Relaxed surfaces of Sc3O (P-3m1)

Miller indices refer to the conventional cell with roughly a = 3.4 Å, c = 16.4 Å. A slab's termination, or an adsorbate's site, needn't be the most stable one. Unless it was free, the lattice is the bulk crystal's, which may come from another functional.

A (0001) slab (2 O and 6 Sc atoms), relaxed in r2SCAN:
8
Lattice="3.3851 0 0 -1.6926 2.9316 0 0 0 29.4335" pbc="T T F"
O 1.693 0.977 7.474
Sc 0 1.954 7.979
Sc 1.693 0.977 10.762
Sc 0 1.954 13.382
Sc 1.693 0.977 16.052
Sc 0 1.954 18.673
Sc 1.693 0.977 21.455
O 0 1.954 21.961

A (10-10) slab (8 O and 24 Sc atoms), relaxed in r2SCAN:
32
Lattice="3.3851 0 0 0 16.3748 0 0 0 24.672" pbc="T T F"
O 0 2.58 7.172
Sc 1.693 1.551 7.44
O 1.693 15.893 7.419
Sc 1.693 6.874 7.756
Sc 1.693 12.037 7.772
Sc 0 15.106 8.199
Sc 0 4.167 8.473
Sc 0 9.5 8.63
O 0 15.552 10.202
Sc 0 1.368 10.41
Sc 0 6.812 10.479
Sc 0 12.184 10.47
Sc 1.693 15.033 11.254
O 1.693 0.914 11.415
Sc 1.693 4.152 11.365
Sc 1.693 9.541 11.365
O 1.693 15.447 13.249
Sc 1.693 6.82 13.297
Sc 1.693 12.209 13.298
Sc 1.693 1.328 13.409
Sc 0 4.179 14.192
Sc 0 9.549 14.184
Sc 0 14.992 14.253
O 0 0.809 14.461
Sc 0 6.858 16.031
Sc 0 12.193 16.191
Sc 0 1.255 16.464
Sc 1.693 4.322 16.889
Sc 1.693 9.485 16.908
O 1.693 0.467 17.244
Sc 1.693 14.809 17.226
O 0 13.78 17.491

A (01-13) slab (10 O and 30 Sc atoms), relaxed in r2SCAN:
40
Lattice="3.3851 0 0 -1.6926 18.5871 0 0 0 27.8029" pbc="T T F"
O 1.693 12.892 7.921
Sc 0 13.772 8.531
Sc 0 1.864 8.734
Sc 1.693 7.888 8.844
Sc 0 17.574 8.796
Sc 1.693 11.305 9.202
Sc 0 5.223 9.264
O 0 15.553 9.586
O 1.693 17.649 9.903
Sc 1.693 15.573 10.857
Sc 1.693 3.272 11.145
Sc 0 9.327 11.173
Sc 0 0.335 11.526
Sc 0 12.603 11.639
Sc 1.693 6.509 11.681
O 1.693 16.854 12.446
O 1.693 0.373 12.64
Sc 1.693 10.699 13.643
Sc 0 16.894 13.588
Sc 0 4.576 13.707
Sc 1.693 13.998 14.099
Sc 1.693 1.68 14.218
Sc 0 7.876 14.163
O 0 18.201 15.165
O 0 1.72 15.36
Sc 0 12.065 16.124
Sc 1.693 5.972 16.167
Sc 1.693 18.24 16.28
Sc 1.693 9.247 16.633
Sc 0 15.303 16.661
Sc 0 3.001 16.949
O 0 0.926 17.903
O 1.693 3.021 18.22
Sc 1.693 13.351 18.542
Sc 0 7.269 18.604
Sc 1.693 1 19.01
Sc 0 10.686 18.962
Sc 1.693 16.71 19.072
Sc 1.693 4.803 19.274
O 0 5.683 19.885

A (10-11) slab (8 O and 24 Sc atoms), relaxed in r2SCAN:
32
Lattice="3.3851 0 0 1.6926 16.6351 0 0 0 26.0116" pbc="T T F"
Sc 1.693 11.474 7.645
Sc 3.385 8.863 8.148
O 1.693 15.287 8.19
Sc 3.385 0.617 8.512
Sc 3.385 14.252 8.691
O 1.693 1.205 9.296
Sc 3.385 5.849 9.645
Sc 1.693 3.115 10.246
Sc 3.385 11.22 10.29
O 3.385 14.742 10.684
Sc 1.693 8.421 10.799
Sc 1.693 0.237 11.375
Sc 1.693 14.029 11.663
O 1.693 16.166 12.287
Sc 1.693 5.495 12.38
Sc 3.385 2.742 12.94
Sc 1.693 10.791 13.064
Sc 3.385 8.038 13.623
O 1.693 14.003 13.718
Sc 1.693 16.14 14.343
Sc 3.385 13.297 14.631
Sc 3.385 5.112 15.203
O 3.385 15.426 15.322
Sc 1.693 2.314 15.714
Sc 3.385 10.418 15.758
Sc 1.693 7.684 16.357
O 3.385 12.326 16.71
Sc 3.385 15.916 17.314
Sc 1.693 12.917 17.492
O 1.693 14.882 17.815
Sc 1.693 4.67 17.855
Sc 3.385 2.059 18.358

A (10-13) slab (10 O and 30 Sc atoms), relaxed in r2SCAN:
40
Lattice="3.3851 0 0 1.6926 18.5871 0 0 0 26.9627" pbc="T T F"
O 1.693 13.403 7.366
Sc 3.385 12.549 7.982
Sc 1.693 6.063 8.319
Sc 0 0 8.372
Sc 1.693 15.244 8.437
Sc 3.385 8.783 8.662
Sc 1.693 2.699 8.816
O 3.385 14.409 9.133
O 3.385 11.847 9.901
Sc 1.693 10.937 10.612
Sc 3.385 4.679 10.708
Sc 3.385 17.182 10.757
Sc 1.693 7.486 11.138
Sc 3.385 13.835 11.091
Sc 3.385 1.345 11.217
O 1.693 12.922 11.73
O 1.693 10.408 12.585
Sc 1.693 3.319 13.23
Sc 3.385 9.516 13.261
Sc 1.693 15.814 13.279
Sc 1.693 0.009 13.733
Sc 3.385 6.103 13.683
Sc 1.693 12.4 13.701
O 3.385 11.507 14.377
O 3.385 8.993 15.232
Sc 3.385 1.984 15.747
Sc 3.385 14.431 15.824
Sc 1.693 8.081 15.871
Sc 1.693 4.734 16.206
Sc 3.385 10.979 16.35
Sc 1.693 17.236 16.254
O 1.693 10.068 17.061
O 1.693 7.506 17.829
Sc 1.693 0.629 18.147
Sc 1.693 13.133 18.3
Sc 3.385 6.672 18.525
Sc 3.385 3.328 18.589
Sc 3.385 15.853 18.642
Sc 1.693 9.367 18.98
O 3.385 8.513 19.596

A (02-21) slab (14 O and 42 Sc atoms, net moment 1.1 μB), relaxed in r2SCAN with the first 21 atoms held:
56
Lattice="3.3851 0 0 -1.6926 32.8805 0 0 0 25.3693" pbc="T T F"
Sc 1.693 29.011 10.873
Sc 1.693 4.654 11.092
Sc 1.693 23.739 11.345
O 1.693 1.353 11.387
Sc 0 31.91 11.595
Sc 1.693 18.326 11.83
O 1.693 16.002 12.038
Sc 0 26.497 12.08
Sc 1.693 12.702 12.333
Sc 0 21.224 12.552
Sc 1.693 7.429 12.805
O 0 17.924 12.847
Sc 0 15.6 13.055
Sc 1.693 2.016 13.29
Sc 0 10.187 13.539
O 0 32.573 13.498
Sc 0 29.273 13.793
Sc 0 4.915 14.011
O 0 1.614 14.307
Sc 0 24 14.265
Sc 1.693 32.171 14.515
Sc 1.693 1.404 7.288
O 0 32.355 7.814
Sc 0 28.547 8.213
O 0 1.834 8.312
Sc 0 4.057 8.371
O 1.693 19.127 8.536
Sc 0 23.511 8.65
Sc 1.693 31.512 8.578
Sc 0 18.128 8.9
O 0 16.102 9.158
Sc 1.693 26.176 9.375
Sc 1.693 20.87 9.638
Sc 0 12.323 9.678
Sc 0 7.14 10.006
Sc 1.693 15.431 10.052
Sc 0 1.753 10.386
O 1.693 32.328 10.447
Sc 1.693 9.876 10.79
Sc 0 18.645 14.771
Sc 1.693 26.725 14.92
Sc 0 13.187 15.019
O 0 15.454 15.126
Sc 1.693 21.584 15.272
O 1.693 17.801 15.524
Sc 0 7.791 15.56
Sc 1.693 15.888 16.142
Sc 1.693 10.593 16.203
Sc 0 2.174 16.296
Sc 1.693 5.306 16.639
Sc 1.693 29.647 16.675
Sc 1.693 24.407 16.974
O 1.693 1.547 17.217
Sc 0 32.4 17.451
Sc 0 27.025 17.594
O 1.693 31.379 17.783

A (20-21) slab (14 O and 42 Sc atoms, net moment 1.5 μB), relaxed in r2SCAN with the first 23 atoms held:
56
Lattice="3.3851 0 0 1.6926 32.8805 0 0 0 25.5647" pbc="T T F"
Sc 1.693 9.055 10.815
Sc 3.385 22.78 11.062
Sc 1.693 14.467 11.299
O 1.693 16.791 11.507
Sc 3.385 28.053 11.534
Sc 1.693 20.092 11.803
O 3.385 31.354 11.83
Sc 1.693 0.797 12.038
Sc 1.693 25.364 12.275
Sc 1.693 6.209 12.522
Sc 1.693 30.777 12.759
O 3.385 0.22 12.967
Sc 1.693 11.482 12.994
Sc 3.385 3.521 13.263
O 1.693 14.783 13.29
Sc 1.693 17.106 13.498
Sc 3.385 8.793 13.735
Sc 1.693 22.519 13.982
Sc 3.385 14.206 14.219
O 3.385 16.53 14.427
Sc 1.693 27.791 14.454
Sc 3.385 19.83 14.723
O 1.693 31.092 14.75
O 1.693 15.645 7.376
O 3.385 18.803 7.501
Sc 1.693 17.697 7.656
Sc 3.385 15.01 8.237
Sc 1.693 23.069 8.368
O 1.693 2.153 8.913
Sc 3.385 20.277 8.881
Sc 1.693 28.182 8.868
O 1.693 31.948 8.997
Sc 3.385 1.101 9.099
Sc 3.385 25.582 9.52
Sc 3.385 6.423 9.818
Sc 3.385 31.147 9.77
Sc 3.385 11.791 10.224
Sc 1.693 3.655 10.312
O 3.385 15.018 10.272
Sc 3.385 17.299 10.536
Sc 3.385 0.439 15.032
Sc 3.385 25.134 15.123
Sc 3.385 5.982 15.257
Sc 3.385 30.654 15.733
Sc 1.693 3.364 15.928
Sc 3.385 11.316 15.939
O 3.385 32.734 15.962
Sc 1.693 8.528 16.429
Sc 3.385 16.734 16.49
Sc 3.385 22.358 16.729
Sc 1.693 13.891 17.142
Sc 3.385 27.547 17.176
O 3.385 12.835 17.319
O 1.693 15.924 17.254
Sc 1.693 19.726 17.38
Sc 1.693 24.913 17.822
